Relaxed structures: Pm-3m NbIr3(110) on P21/m Ta2Se3(10-1)

3 cells of NbIr3(110) on 2 of Ta2Se3(10-1), with [1-11] along [010]; the film is strained by +4.1% and +1.4% in the plane and −1.0% along its normal. The learned potential PET-MAD placed the film on the substrate, for up to three pairs of terminations. DFT then relaxed up to 6 Å on each side of the interface, with the rest of the substrate held and the rest of the film rigid, and the same atoms of each slab alone.

The interface (45 Ir, 15 Nb, 24 Se and 16 Ta atoms), relaxed in r2SCAN+rVV10:
100
Lattice="6.8299 0 0 0 9.912 0 0 0 38.4" pbc="T T F"
Se 2.565 6.409 7.472
Se 5.98 6.409 7.472
Se 0.859 9.642 7.603
Se 4.274 9.642 7.603
Se 0.859 3.419 7.898
Se 4.274 3.419 7.898
Ta 2.567 1.585 8.419
Ta 5.982 1.585 8.419
Ta 2.563 8.292 9.186
Ta 5.978 8.292 9.186
Ta 0.856 5.808 9.297
Ta 4.271 5.808 9.297
Ta 0.857 2.616 10.436
Ta 4.272 2.616 10.436
Se 2.566 0.7 10.763
Se 5.981 0.7 10.763
Se 0.856 7.702 10.971
Se 4.27 7.702 10.971
Se 2.566 4.604 11.072
Se 5.981 4.604 11.072
Se 0.85 2.518 13.306
Se 6.014 9.223 13.444
Se 4.27 2.476 13.46
Se 2.589 9.236 13.5
Se 4.266 6.221 13.921
Se 0.865 6.292 13.927
Ta 6.034 4.404 14.238
Ta 2.512 4.378 14.267
Ta 6.205 1.248 15.102
Ta 2.318 1.252 15.106
Ta 4.388 8.572 15.235
Ta 0.852 8.677 15.287
Ta 4.385 5.386 16.446
Ta 0.877 5.451 16.398
Se 6.001 3.391 16.606
Se 4.221 0.661 16.708
Se 2.562 3.548 16.806
Se 2.591 7.435 16.801
Se 5.988 7.463 16.984
Se 0.767 0.569 17.164
Ir 1.887 2.23 18.947
Ir 6.508 3.903 18.929
Ir 4.12 5.57 18.974
Ir 6.491 8.874 18.971
Ir 4.23 0.594 19.062
Ir 1.962 7.037 19.054
Nb 4.233 3.041 20.182
Nb 6.476 6.303 20.178
Nb 1.971 9.632 20.228
Ir 6.505 1.374 20.309
Ir 1.948 4.633 20.283
Ir 4.235 8.002 20.306
Ir 1.961 2.191 21.616
Ir 6.489 3.862 21.606
Ir 6.513 8.803 21.631
Ir 4.224 0.534 21.665
Ir 4.229 5.5 21.674
Ir 1.942 7.181 21.653
Nb 6.506 1.376 22.941
Nb 1.947 4.671 22.941
Nb 4.23 7.981 22.945
Ir 4.222 3.027 22.958
Ir 6.501 6.341 22.967
Ir 1.952 9.631 22.965
Ir 4.23 0.545 24.33
Ir 1.953 2.196 24.333
Ir 6.507 3.849 24.33
Ir 4.229 5.5 24.333
Ir 1.954 7.153 24.33
Ir 6.506 8.804 24.333
Ir 6.508 1.37 25.692
Nb 4.231 3.022 25.691
Ir 1.954 4.674 25.692
Nb 6.507 6.326 25.691
Ir 4.231 7.978 25.692
Nb 1.954 9.63 25.691
Ir 4.23 0.543 27.058
Ir 1.953 2.197 27.059
Ir 6.507 3.847 27.058
Ir 4.229 5.501 27.059
Ir 1.953 7.151 27.058
Ir 6.506 8.805 27.059
Nb 6.503 1.37 28.407
Ir 4.231 3.02 28.407
Nb 1.949 4.674 28.407
Ir 6.507 6.324 28.407
Nb 4.226 7.978 28.407
Ir 1.954 9.628 28.407
Ir 4.216 0.554 29.868
Ir 1.964 2.185 29.867
Ir 6.492 3.858 29.868
Ir 4.241 5.489 29.867
Ir 1.939 7.162 29.868
Ir 6.518 8.793 29.867
Nb 4.23 3.019 30.945
Nb 6.506 6.323 30.945
Nb 1.953 9.627 30.945
Ir 6.511 1.365 30.95
Ir 1.958 4.67 30.95
Ir 4.234 7.973 30.95

The strained slab of Pm-3m NbIr3(110) alone (45 Ir and 15 Nb atoms), relaxed in r2SCAN+rVV10:
60
Lattice="6.8299 0 0 0 9.912 0 0 0 25.6" pbc="T T F"
Ir 4.182 0.603 6.846
Ir 1.988 2.209 6.846
Ir 6.459 3.907 6.846
Ir 4.265 5.513 6.846
Ir 1.905 7.211 6.846
Ir 6.542 8.817 6.846
Nb 4.223 3.059 8.006
Nb 6.499 6.364 8.006
Nb 1.946 9.668 8.006
Ir 6.5 1.406 8.107
Ir 1.946 4.71 8.107
Ir 4.223 8.014 8.107
Ir 4.221 0.575 9.446
Ir 1.948 2.236 9.446
Ir 6.498 3.879 9.446
Ir 4.225 5.54 9.446
Ir 1.945 7.183 9.446
Ir 6.502 8.844 9.446
Nb 6.5 1.407 10.779
Ir 4.223 3.058 10.795
Nb 1.946 4.711 10.779
Ir 6.5 6.362 10.795
Nb 4.223 8.015 10.779
Ir 1.946 9.666 10.795
Ir 4.223 0.58 12.136
Ir 1.946 2.232 12.138
Ir 6.5 3.884 12.136
Ir 4.223 5.536 12.138
Ir 1.947 7.188 12.136
Ir 6.499 8.84 12.138
Ir 6.501 1.406 13.497
Nb 4.224 3.057 13.497
Ir 1.948 4.71 13.497
Nb 6.5 6.361 13.497
Ir 4.224 8.014 13.497
Nb 1.947 9.665 13.497
Ir 4.223 0.578 14.864
Ir 1.946 2.232 14.864
Ir 6.5 3.882 14.864
Ir 4.223 5.536 14.864
Ir 1.947 7.186 14.864
Ir 6.499 8.84 14.864
Nb 6.496 1.405 16.213
Ir 4.224 3.055 16.213
Nb 1.942 4.709 16.213
Ir 6.501 6.359 16.213
Nb 4.219 8.013 16.213
Ir 1.947 9.664 16.213
Ir 4.209 0.589 17.674
Ir 1.958 2.22 17.673
Ir 6.486 3.893 17.674
Ir 4.234 5.524 17.673
Ir 1.932 7.197 17.674
Ir 6.511 8.828 17.673
Ir 6.504 1.401 18.756
Nb 4.223 3.054 18.751
Ir 1.951 4.705 18.756
Nb 6.5 6.359 18.751
Ir 4.228 8.009 18.756
Nb 1.946 9.663 18.751

The interface (45 Ir, 15 Nb, 24 Se and 16 Ta atoms), relaxed in r2SCAN+rVV10:
100
Lattice="6.8299 0 0 0 9.912 0 0 0 38.4" pbc="T T F"
Se 2.565 6.409 7.489
Se 5.98 6.409 7.489
Se 0.859 9.642 7.62
Se 4.274 9.642 7.62
Se 0.859 3.419 7.915
Se 4.274 3.419 7.915
Ta 2.567 1.585 8.437
Ta 5.982 1.585 8.437
Ta 2.563 8.292 9.203
Ta 5.978 8.292 9.203
Ta 0.856 5.808 9.314
Ta 4.271 5.808 9.314
Ta 0.857 2.616 10.453
Ta 4.272 2.616 10.453
Se 2.566 0.7 10.78
Se 5.981 0.7 10.78
Se 0.856 7.702 10.988
Se 4.27 7.702 10.988
Se 2.566 4.604 11.089
Se 5.981 4.604 11.089
Se 0.888 2.491 13.385
Se 4.309 2.494 13.44
Se 2.574 9.225 13.474
Se 6.006 9.239 13.47
Se 0.881 6.279 13.94
Se 4.312 6.265 13.889
Ta 2.576 4.399 14.245
Ta 6.028 4.406 14.282
Ta 6.154 1.237 15.132
Ta 2.48 1.203 15.171
Ta 0.87 8.699 15.275
Ta 4.286 8.71 15.252
Ta 4.107 5.43 16.323
Ta 0.967 5.449 16.418
Se 2.546 3.457 16.717
Se 5.96 3.596 16.761
Se 5.971 7.363 16.842
Se 2.601 7.534 16.846
Se 4.374 0.702 16.899
Se 0.847 0.596 17.093
Nb 2.638 1.615 18.929
Ir 2.706 6.336 18.918
Ir 0.421 3.324 18.996
Nb 0.378 8.236 18.995
Nb 4.962 4.861 19.109
Ir 4.914 9.752 19.145
Ir 0.398 0.751 20.243
Ir 4.957 2.388 20.231
Ir 0.424 5.747 20.21
Ir 2.653 8.961 20.238
Ir 2.665 4.005 20.267
Ir 4.965 7.341 20.254
Ir 2.693 1.541 21.574
Nb 0.403 3.206 21.619
Nb 2.682 6.526 21.607
Ir 0.405 8.163 21.619
Ir 4.958 4.854 21.666
Nb 4.956 9.844 21.698
Ir 0.417 0.741 22.961
Ir 4.957 2.382 22.983
Ir 2.679 4.026 22.985
Ir 0.407 5.689 22.968
Ir 4.954 7.335 22.977
Ir 2.676 8.973 22.972
Nb 2.682 1.555 24.338
Ir 0.406 3.208 24.338
Nb 4.959 4.859 24.338
Ir 2.683 6.512 24.338
Nb 0.406 8.163 24.338
Ir 4.96 9.816 24.338
Ir 0.406 0.73 25.697
Ir 4.958 2.382 25.7
Ir 2.682 4.034 25.697
Ir 0.405 5.686 25.7
Ir 4.959 7.338 25.697
Ir 2.681 8.99 25.7
Ir 2.682 1.555 27.054
Nb 0.404 3.212 27.092
Ir 4.959 4.859 27.054
Nb 2.681 6.516 27.092
Ir 0.405 8.163 27.054
Nb 4.958 9.82 27.092
Ir 0.403 0.724 28.397
Ir 4.959 2.383 28.398
Ir 2.679 4.028 28.397
Ir 0.406 5.687 28.398
Ir 4.956 7.332 28.397
Ir 2.682 8.991 28.398
Ir 0.407 3.21 29.753
Ir 2.683 6.514 29.753
Ir 4.96 9.818 29.753
Nb 2.683 1.565 29.864
Nb 4.96 4.869 29.864
Nb 0.406 8.173 29.864
Ir 0.445 0.71 30.989
Ir 4.925 2.401 30.989
Ir 2.722 4.013 30.989
Ir 0.372 5.705 30.989
Ir 4.998 7.318 30.989
Ir 2.649 9.009 30.989

The strained slab of Pm-3m NbIr3(110) alone (45 Ir and 15 Nb atoms), relaxed in r2SCAN+rVV10:
60
Lattice="6.8299 0 0 0 9.912 0 0 0 25.6" pbc="T T F"
Nb 2.724 1.579 6.864
Ir 0.448 3.23 6.872
Nb 5.001 4.883 6.864
Ir 2.724 6.534 6.872
Nb 0.448 8.187 6.864
Ir 5.001 9.838 6.872
Ir 0.46 0.738 7.929
Ir 4.991 2.416 7.929
Ir 2.737 4.042 7.929
Ir 0.437 5.72 7.929
Ir 5.014 7.346 7.929
Ir 2.714 9.024 7.929
Ir 2.726 1.577 9.372
Nb 0.448 3.232 9.414
Ir 5.003 4.881 9.372
Nb 2.725 6.535 9.414
Ir 0.449 8.185 9.372
Nb 5.002 9.84 9.414
Ir 0.451 0.756 10.742
Ir 5 2.4 10.742
Ir 2.728 4.06 10.742
Ir 0.447 5.704 10.742
Ir 5.004 7.364 10.742
Ir 2.723 9.008 10.742
Nb 2.726 1.578 12.105
Ir 0.45 3.231 12.105
Nb 5.002 4.882 12.105
Ir 2.726 6.535 12.105
Nb 0.449 8.186 12.105
Ir 5.003 9.839 12.105
Ir 0.449 0.753 13.464
Ir 5.001 2.405 13.467
Ir 2.725 4.057 13.464
Ir 0.448 5.709 13.467
Ir 5.002 7.361 13.464
Ir 2.725 9.013 13.467
Ir 2.725 1.578 14.82
Ir 5.002 4.882 14.82
Ir 0.449 8.186 14.82
Nb 0.448 3.235 14.859
Nb 2.724 6.539 14.859
Nb 5.001 9.843 14.859
Ir 0.446 0.747 16.164
Ir 5.002 2.406 16.165
Ir 2.723 4.051 16.164
Ir 0.449 5.71 16.165
Ir 5 7.355 16.164
Ir 2.726 9.014 16.165
Ir 0.45 3.233 17.52
Ir 2.727 6.537 17.52
Ir 5.003 9.841 17.52
Nb 2.727 1.588 17.631
Nb 5.003 4.892 17.631
Nb 0.45 8.196 17.631
Ir 0.488 0.733 18.756
Ir 4.969 2.424 18.756
Ir 2.765 4.037 18.756
Ir 0.415 5.728 18.756
Ir 5.042 7.341 18.756
Ir 2.692 9.032 18.756
